Relaxed structures: amorphous Sn78In11Mg11 oxide

A learned potential made each cell by melting and quenching, and DFT then relaxed it at 0 K.

A cell of the glass, with its volume free (In4Mg4O66Sn28), relaxed in r2SCAN+rVV10:
102
Lattice="10.8423 0 0 0 10.8423 0 0 0 10.8423" pbc="T T T"
O 3.025 1.264 0.249
O 0.633 5.937 0.246
O 5.615 6.775 0.5
O 9.748 0.162 0.611
In 9.967 4.675 1.104
Sn 2.644 10.312 1.076
Mg 3.017 3.074 1.191
O 4.536 9.714 1.174
O 3.801 5.123 1.304
Sn 2.182 6.644 1.257
O 7.188 0.616 1.435
O 6.677 4.545 1.35
O 8.604 6.381 1.375
Sn 6.735 2.541 1.56
O 6.993 8.76 1.591
Sn 10.659 1.752 1.653
O 1.124 3.276 1.829
O 2.172 8.488 2.118
O 1.25 0.306 2.248
O 4.722 2.562 2.171
O 8.899 2.914 2.159
Sn 8.322 10.097 2.349
Sn 5.513 5.717 2.447
O 9.627 8.685 2.939
In 5.374 9.219 3.034
O 10.318 5.285 3.055
O 2.072 5.95 3.1
O 4.591 7.297 3.128
O 9.59 0.613 3.193
Sn 9.107 6.774 3.372
Mg 1.085 4.307 3.6
O 6.801 2.426 3.7
O 7.168 6.322 3.815
In 0.373 10.063 3.814
O 6.982 10.022 4.022
Sn 2.807 7.501 4.103
Sn 8.816 2.462 4.162
O 10.833 2.614 4.206
Sn 4.75 2.744 4.198
O 5.178 4.718 4.185
O 2.776 3.114 4.431
O 3.732 9.339 4.375
O 1.138 8.321 4.723
O 4.808 0.979 5.148
O 8.475 4.203 5.125
O 1.687 0.463 5.271
O 9.79 6.779 5.414
O 10.058 9.727 5.516
O 8.36 1.164 5.635
Sn 6.649 5.249 5.565
Sn 1.35 2.413 5.707
O 0.766 4.594 5.73
Sn 6.64 0.116 5.78
O 3.094 6.39 5.767
Sn 3.331 10.486 6.009
O 6.113 7.214 6.247
Sn 0.235 8.238 6.516
O 5.837 3.753 6.611
Sn 9.666 4.981 6.557
O 5.194 9.817 6.727
Sn 9.569 0.172 6.944
O 10.654 1.941 6.932
O 2.622 8.854 7.002
O 7.864 9.68 6.987
O 7.884 5.753 7.144
In 4.32 7.624 7.072
Sn 2.086 5.212 7.2
O 2.41 3.168 7.359
O 6.566 1.162 7.54
Sn 7.677 7.753 7.486
O 9.629 7.512 7.814
O 0.213 9.857 7.845
O 3.285 0.499 7.89
O 8.571 3.366 7.898
O 1.228 7.017 8.037
O 3.78 5.829 8.147
O 0.112 4.686 8.218
Sn 6.575 3.083 8.426
Sn 5.184 0.094 8.568
Sn 10.212 2.718 8.848
O 9.261 0.702 8.893
Mg 2.539 8.467 9.018
O 4.515 8.935 9.129
Sn 2.81 2.068 9.16
O 4.859 2.085 9.182
O 0.896 1.433 9.384
O 7.108 7.598 9.413
O 6.04 4.861 9.462
Sn 10.518 6.739 9.49
Sn 10.775 10.304 9.805
O 6.6 10.362 9.834
O 9.091 5.366 9.871
O 2.861 3.853 10.101
Sn 4.175 5.376 10.082
O 10.126 8.483 10.322
O 1.772 9.676 10.281
Mg 7.987 0.734 10.42
O 7.232 2.524 10.363
O 3.052 7.062 10.381
Sn 7.374 5.915 10.663
Sn 5.853 8.741 10.706
O 10.095 2.919 10.807

A cell of the glass, with its volume free (In4Mg4O66Sn28), relaxed in r2SCAN+rVV10:
102
Lattice="10.8289 0 0 0 10.8289 0 0 0 10.8289" pbc="T T T"
Sn 1.265 4.156 0.226
O 3.45 7.836 0.435
O 10.46 2.951 0.63
O 8.986 7.22 0.596
Sn 6.937 10.678 0.567
O 2.638 0.094 0.674
O 7.901 1.632 0.802
O 6.063 6.672 0.944
O 0.853 8.425 0.879
O 10.275 0.329 0.997
Sn 9.813 9.104 1.093
O 4.25 1.97 1.339
O 3.11 5.164 1.316
O 0.525 5.701 1.257
Sn 4.949 8.479 1.632
O 8.057 4.758 1.667
Mg 1.995 6.965 1.793
O 1.73 3.005 1.947
Sn 9.562 5.992 2.145
O 8.054 9.562 2.114
O 5.498 10.423 2.146
O 5.634 4.083 2.166
Sn 0.185 1.746 2.302
Sn 7.52 2.948 2.336
Sn 3.406 0.449 2.506
Sn 3.646 3.594 2.49
O 3.246 9.265 2.652
O 10.296 7.883 2.92
Sn 6.362 5.823 2.962
O 9.373 2.503 3.14
O 1.383 0.378 3.224
O 7.995 6.857 3.334
O 5.187 7.513 3.317
O 6.489 1.818 3.593
O 3.534 1.976 3.769
O 10.432 5.255 3.894
O 2.502 6.941 3.865
Sn 8.675 8.691 3.988
O 9.652 10.425 4.133
Mg 6.251 10.825 4.078
O 7.699 4.128 4.26
O 2.646 4.323 4.298
O 5.205 5.091 4.506
Sn 3.374 8.733 4.556
O 0.457 2.274 4.755
Sn 9.594 3.674 4.843
In 0.527 7.029 4.816
O 4.423 10.46 4.877
O 7.014 9.257 4.962
Sn 0.499 10.788 5.098
In 6.02 3.189 5.174
O 1.496 9.021 5.17
Sn 2.334 2.626 5.362
Sn 3.523 5.803 5.371
O 9.529 7.723 5.609
O 4.341 7.648 5.939
O 4.219 2.642 6.082
O 2.304 0.759 6.321
O 6.452 1.13 6.36
O 1.746 6.29 6.417
O 9.31 2.453 6.472
O 6.906 6.46 6.451
Sn 6.216 8.384 6.545
O 9.858 4.985 6.62
Sn 4.444 0.664 6.741
O 10.664 10.634 6.923
O 1.708 3.513 7.149
O 6.787 3.714 7.106
O 4.251 5.126 7.132
Sn 8.855 6.672 7.22
O 5.14 9.735 7.52
Sn 7.701 2.019 7.681
Sn 10.496 3.508 7.935
O 7.828 8.462 7.855
Sn 6.12 5.339 8.044
Mg 1.292 0.407 8.113
O 10.379 7.504 8.255
In 9.53 9.616 8.305
O 4.191 1.892 8.373
Sn 3.39 3.754 8.373
Sn 1.307 6.523 8.376
O 8.433 0.567 8.847
O 2.391 8.104 8.843
O 0.292 1.9 8.932
O 7.899 5.962 8.963
O 5.502 7.111 8.997
Mg 4.337 8.8 9.026
O 8.749 3.14 9.06
O 3.07 10.534 9.088
O 0.271 4.906 9.268
O 2.677 5.437 9.418
O 5.143 4.305 9.487
O 0.284 10.141 9.536
O 5.776 0.744 10.085
O 2.59 2.919 10.084
Sn 9.577 1.608 10.249
Sn 7.347 7.522 10.222
Sn 3.877 1.265 10.285
Sn 1.905 9.376 10.366
O 8.43 9.421 10.374
In 4.378 5.907 10.63
O 5.895 9.003 10.71

A cell of the glass, with its volume free (In4Mg4O66Sn28), relaxed in r2SCAN+rVV10:
102
Lattice="10.8564 0 0 0 10.8564 0 0 0 10.8564" pbc="T T T"
Sn 7.821 4.676 0.002
Sn 0.967 4.784 0.037
Sn 4.39 5.931 0.049
O 2.176 0.574 0.066
O 4.894 0.157 0.166
O 6.441 6.064 0.237
O 6.41 8.88 0.73
O 2.48 6.067 0.806
O 10.283 9.588 0.826
Sn 3.883 2.304 0.892
O 10.778 1.405 1.027
Sn 9.97 7.585 1.076
O 4.5 4.202 1.246
O 8.924 5.712 1.382
O 2.631 9.205 1.444
O 7.841 3.336 1.536
Mg 1.022 10.452 1.475
In 8.786 1.459 1.688
Sn 5.975 10.435 1.84
O 0.511 4.142 1.86
O 4.673 6.89 1.939
Sn 6.754 7.285 1.878
O 5.521 1.627 2.13
Sn 2.764 7.419 2.32
O 8.624 8 2.522
O 2.871 1.844 2.553
O 0.699 7.418 2.625
In 0.822 2.145 2.831
O 7.789 10.844 2.772
Mg 4.811 4.934 3.037
Sn 8.322 4.484 3.143
O 6.707 5.656 3.161
O 6.373 8.634 3.343
O 9.626 2.505 3.408
O 4.597 10.437 3.405
O 0.656 10.646 3.383
In 0.892 5.29 3.533
O 3.026 5.683 3.711
Sn 4.39 1.501 3.929
O 9.723 5.475 4.132
O 2.915 8.367 4.149
Sn 8.338 9.342 4.074
O 4.833 3.388 4.286
O 1.153 3.379 4.467
Sn 0.984 9.01 4.499
Sn 4.965 8.963 4.721
O 7.651 3.395 4.76
O 9.926 8.393 4.959
O 1.097 6.522 5.333
O 8.953 0.194 5.351
Sn 9.322 2.372 5.406
O 4.964 7.131 5.446
O 3.105 1.223 5.485
O 5.976 1.188 5.544
O 6.969 9.331 5.588
Sn 3.129 6.038 5.748
Sn 5.908 3.2 6.009
Sn 10.018 6.308 5.963
Sn 1.805 2.566 6.162
O 0.1 1.573 6.273
O 4.826 4.961 6.326
O 1.274 9.561 6.356
O 4.468 9.671 6.44
O 8.171 6.819 6.475
O 9.919 4.183 6.568
Sn 7.38 0.076 6.705
O 2.438 4.362 6.738
Sn 6.335 6.171 6.74
In 10.529 10.496 7.08
Mg 4.19 0.616 7.17
O 8.347 1.936 7.191
O 7.083 4.325 7.227
O 4.604 2.548 7.402
O 2.918 7.223 7.411
O 10.458 7.135 7.746
Sn 4.428 8.452 8.048
O 8.698 9.764 7.976
O 6.223 7.579 8.12
O 6.132 0.25 8.214
O 2.037 2.177 8.218
Sn 8.83 3.689 8.219
Sn 3.414 3.742 8.548
Mg 8.488 7.397 8.455
O 3.696 10.219 8.656
Sn 1.292 7.144 8.79
O 10.502 0.417 9.101
O 1.853 5.236 9.122
O 4.633 5.173 9.11
O 8.565 5.435 9.181
O 1.397 8.911 9.58
O 7.497 2.991 9.7
O 10.448 3.409 9.726
Sn 6.242 1.333 9.819
Sn 0.859 1.775 9.94
O 4.639 2.486 9.926
O 4.017 7.846 9.991
Sn 9.186 10.007 10.023
O 8.759 8.09 10.255
Sn 3.122 9.696 10.439
O 0.115 6.557 10.541
O 2.233 3.174 10.691
O 7.846 0.485 10.817

A cell of the glass, with its volume free (In4Mg4O66Sn28), relaxed in r2SCAN+rVV10:
102
Lattice="10.8185 0 0 0 10.8185 0 0 0 10.8185" pbc="T T T"
Sn 7.42 7.232 0.156
O 8.92 5.924 0.282
O 0.723 4.044 0.368
O 3.824 4.425 0.415
O 4.674 0.98 0.52
Sn 1.451 8.376 0.515
O 6.294 5.411 0.61
O 5.976 8.574 0.611
O 10.197 1.482 0.864
O 2.011 6.459 1.118
Mg 8.015 4.289 1.158
Sn 10.677 5.811 1.209
O 7.362 2.16 1.308
Sn 1.146 2.223 1.515
O 8.461 10.107 1.493
O 10.544 7.924 1.579
Sn 4.994 4.968 2.101
Sn 5.608 1.332 2.158
O 7.716 7.475 2.217
O 9.635 4.394 2.29
O 4.948 10.094 2.295
Sn 8.88 1.111 2.377
O 4.561 3.014 2.518
O 2.329 8.707 2.466
O 4.691 6.999 2.681
O 1.92 0.748 2.833
O 6.833 4.478 2.909
Sn 6.054 8.517 2.881
Sn 9.278 8.72 2.894
O 1.738 3.431 3.014
Sn 2.512 6.762 3.125
O 0.633 5.985 3.245
O 10.099 10.533 3.299
O 7.071 0.745 3.412
Sn 3.309 10.155 3.547
O 10.297 2.191 3.578
O 3.66 5.071 3.764
Sn 10.76 4.198 3.915
O 4.396 1.103 4.028
Sn 3.371 2.947 4.22
O 7.69 9.026 4.19
Sn 0.594 0.682 4.498
O 4.771 9.294 4.727
Sn 7.335 4.241 4.781
O 10.232 8.322 4.806
O 1.827 9.95 4.994
O 9.216 4.925 5.134
O 2.518 7.185 5.122
Sn 6.295 1.122 5.205
O 8.039 2.369 5.224
O 5.637 3.11 5.295
O 1.995 1.855 5.417
O 6.446 5.898 5.441
O 0.874 4.237 5.703
In 4.15 5.854 5.792
O 10.024 0.339 5.92
Sn 8.862 9.348 5.924
O 3.442 3.869 6.079
Sn 1.145 8.372 6.14
O 7.491 10.784 6.417
O 4.896 0.951 6.629
In 4.555 9.668 6.82
O 4.834 7.398 6.935
Sn 8.783 1.53 6.983
Sn 10.279 4.964 6.954
O 0.452 6.726 7.143
Sn 1.838 2.983 7.161
O 8.01 8.099 7.158
Sn 6.74 6.625 7.333
Sn 5.12 2.879 7.426
O 9.893 3.066 7.401
O 10.418 9.126 7.434
O 2.491 9.148 7.577
O 5.56 4.843 7.682
O 7.066 2.319 7.786
O 8.828 5.84 8.019
O 1.036 1.386 8.168
O 3.401 3.068 8.444
O 0.931 4.314 8.46
Sn 9.932 7.5 8.588
O 5.303 9.059 8.642
Mg 3.699 7.892 8.719
O 3.896 0.488 9.041
O 9.187 1.088 8.982
O 3.466 6.098 9.174
Sn 2.008 10.768 9.204
O 6.438 6.63 9.298
In 10.532 2.809 9.567
O 5.59 3.084 9.713
Sn 5.089 5.11 9.727
Sn 7.346 2.095 9.832
O 8.695 8.399 9.873
O 0.535 6.944 10.002
O 6.996 0.165 10.071
Mg 2.013 5.234 10.087
Mg 3.783 2.302 10.232
O 8.643 3.497 10.205
O 3.041 9.109 10.329
O 0.494 9.869 10.26
Sn 5.15 10.114 10.292
In 9.173 10.342 10.358
O 1.973 1.622 10.666

A cell of the glass, with its volume free (In4Mg4O66Sn28), relaxed in r2SCAN+rVV10:
102
Lattice="10.9136 0 0 0 10.9136 0 0 0 10.9136" pbc="T T T"
O 8.191 4.908 0.129
O 4.014 1.296 0.338
O 3.315 4.477 0.355
Sn 2.345 8.094 0.426
Sn 10.092 5.819 0.455
Sn 0.531 10.661 0.532
O 4.287 8.93 0.605
O 8.416 0.714 0.788
O 0.714 1.689 0.978
In 8.472 9.195 1.057
O 0.175 4.197 1.333
O 0.695 7.056 1.253
O 2.078 9.838 1.551
O 5.456 5.386 1.711
O 3.324 6.883 1.748
Sn 5.244 7.511 1.755
O 10.353 9.595 1.809
Sn 7.253 4.491 1.928
O 5.752 0.041 1.965
O 6.273 2.683 1.974
O 7.22 7.644 2.053
Sn 4.513 1.728 2.222
Sn 3.462 4.94 2.349
O 8.696 3.209 2.507
O 9.453 6.063 2.476
Sn 7.814 1.32 2.553
Sn 10.695 2.754 2.647
O 3.142 3.023 2.711
O 7.995 10.09 2.917
O 9.766 1.084 3.212
Sn 0.418 6.816 3.331
O 1.675 5.229 3.384
Mg 2.58 9.779 3.405
O 4.541 8.663 3.454
O 3.856 0.557 3.771
Sn 8.098 7.072 3.843
Sn 9.997 10.098 3.806
O 7.131 5.249 3.856
Sn 6.052 10.049 3.908
O 9.898 8.077 4.023
O 4.236 5.514 4.128
O 1.967 7.928 4.162
O 6.849 1.004 4.284
O 0.477 2.918 4.448
O 0.942 10.416 4.442
O 6.854 8.45 4.706
O 5.42 2.987 4.942
O 10.717 5.779 5.187
Sn 3.594 7.164 5.181
Sn 1.395 4.453 5.274
Sn 4.112 1.549 5.537
Sn 5.84 4.908 5.467
O 8.894 10.123 5.507
O 8.121 6.72 5.828
O 5.333 10.695 5.822
O 2.774 3.006 5.931
Mg 1.58 9.723 6.138
O 9.092 2.154 6.214
O 5.207 6.6 6.233
In 7.034 1.922 6.269
O 2.36 5.942 6.275
O 3.236 8.718 6.481
Mg 7.617 8.741 6.463
O 2.736 0.462 6.713
Sn 9.749 0.37 6.863
O 6.917 3.948 6.939
Sn 9.714 6.407 6.864
O 0.822 4.027 7.295
O 0.086 9.812 7.297
O 5.085 1.797 7.42
Sn 1.804 2.139 7.469
Sn 4.539 9.846 7.45
Mg 9.898 3.236 7.713
O 8.001 0.2 7.863
O 0.387 7.091 7.887
O 6.144 8.787 7.875
O 0.036 1.558 8.044
O 8.704 8.013 7.997
O 9.21 5.016 8.153
Sn 1.816 5.736 8.312
O 3.498 4.674 8.46
O 6.437 6 8.632
Sn 7.459 4.334 8.944
In 10.452 8.726 8.997
O 8.581 2.689 9.158
O 4.128 10.676 9.169
O 2.557 2.286 9.291
Sn 7.125 7.741 9.337
Sn 4.597 2.095 9.356
O 2.918 6.95 9.699
Sn 8.222 0.82 9.755
O 5.668 3.767 9.859
O 0.574 5.077 9.887
Sn 4.549 5.552 9.9
O 6.258 1.106 9.997
O 9.89 10.528 10.021
O 1.229 9.242 10.112
O 7.045 9.48 10.456
O 9.136 7.555 10.567
O 5.705 7.024 10.7
In 1.563 3.416 10.845
Sn 5.243 10.503 10.887

A cell of the glass, with its volume free (In4Mg4O66Sn28), relaxed in r2SCAN+rVV10:
102
Lattice="10.9254 0 0 0 10.9254 0 0 0 10.9254" pbc="T T T"
Sn 3.382 6.104 0.03
O 9.207 9.6 0.258
O 1.368 10.072 0.292
Sn 9.359 2.803 0.638
O 0.057 7.188 0.591
Sn 4.162 2.012 0.938
O 1.898 5.032 0.862
O 4.78 3.881 1.032
O 5.278 8.882 1.02
Sn 3.286 9.437 0.987
Mg 7.144 9.918 1.024
O 9.541 4.929 1.059
O 0.36 2.86 1.224
O 9.126 0.95 1.399
Sn 10.613 10.446 1.42
O 4.276 6.439 1.75
O 4.034 0.246 1.761
O 6.683 5.621 2.171
Sn 0.509 5.935 2.157
O 7.605 8.274 2.153
O 8.073 3.099 2.26
O 6.512 0.457 2.523
O 1 0.375 2.577
Sn 5.721 7.633 2.629
O 10.766 8.863 2.641
O 3.009 2.451 2.668
Mg 4.923 4.826 2.864
Sn 8.392 4.969 2.884
O 3.04 9.23 2.978
Sn 0.92 2.267 3.129
O 9.717 6.428 3.215
Sn 8.179 1.306 3.314
O 0.286 4.297 3.371
O 1.632 6.951 3.476
Sn 8.976 8.317 3.61
Sn 4.83 10.715 3.567
O 8.797 10.331 3.804
O 3.23 4.656 3.892
O 10.032 1.863 4.066
O 5.639 3.319 4.117
Sn 1.335 8.944 4.056
O 5.617 9.041 4.098
O 5.081 6.49 4.25
Sn 3.705 2.868 4.649
O 8.48 4.426 4.814
Sn 3.087 6.318 4.89
O 3.921 0.834 4.994
O 1.699 2.441 5.046
O 7.877 7.42 5.027
O 7.55 1.498 5.208
O 10.337 8.523 5.211
O 1.07 10.557 5.167
In 10.613 4.58 5.327
O 2.687 8.237 5.489
In 9.848 10.769 5.519
Sn 6.992 3.325 5.683
Mg 6.199 6.709 5.889
O 1.604 5.488 6
Sn 1.894 0.952 6.408
O 3.802 3.198 6.633
O 6.072 4.826 6.583
Sn 8.99 7.728 6.749
O 10.072 6.097 6.831
O 10.719 1.027 6.893
O 4.034 6.486 6.903
O 0.063 3.752 7.212
O 8.828 9.696 7.182
Sn 3.086 8.345 7.439
O 8.008 3.063 7.522
O 7.207 7.227 7.501
O 2.615 10.313 7.63
O 5.872 0.922 7.795
Sn 4.431 4.635 7.815
Sn 0.865 5.613 7.844
Sn 9.838 2.348 8.007
O 1.92 1.836 8.209
O 1.544 7.468 8.342
O 4.83 8.791 8.308
Sn 6.844 2.173 9.019
O 9.655 7.853 9.049
O 8.599 1.004 9.088
O 2.567 4.805 9.127
O 0.176 10.157 9.059
Sn 5.281 10.589 9.142
O 5.488 3.645 9.187
Sn 9.084 9.943 9.182
In 6.351 7.62 9.266
Sn 1.819 0.322 9.468
O 10.88 5.13 9.598
O 4.939 6.08 9.704
O 6.985 9.605 9.8
O 10.623 2.462 9.85
Mg 0.788 8.384 9.999
O 3.578 10.485 10.133
O 7.86 3.347 10.374
Sn 1.306 3.604 10.417
O 7.56 6.371 10.443
Sn 9.516 6.381 10.455
O 5.716 1.209 10.561
O 2.538 2.028 10.675
O 2.655 7.906 10.745
In 6.353 4.74 10.921
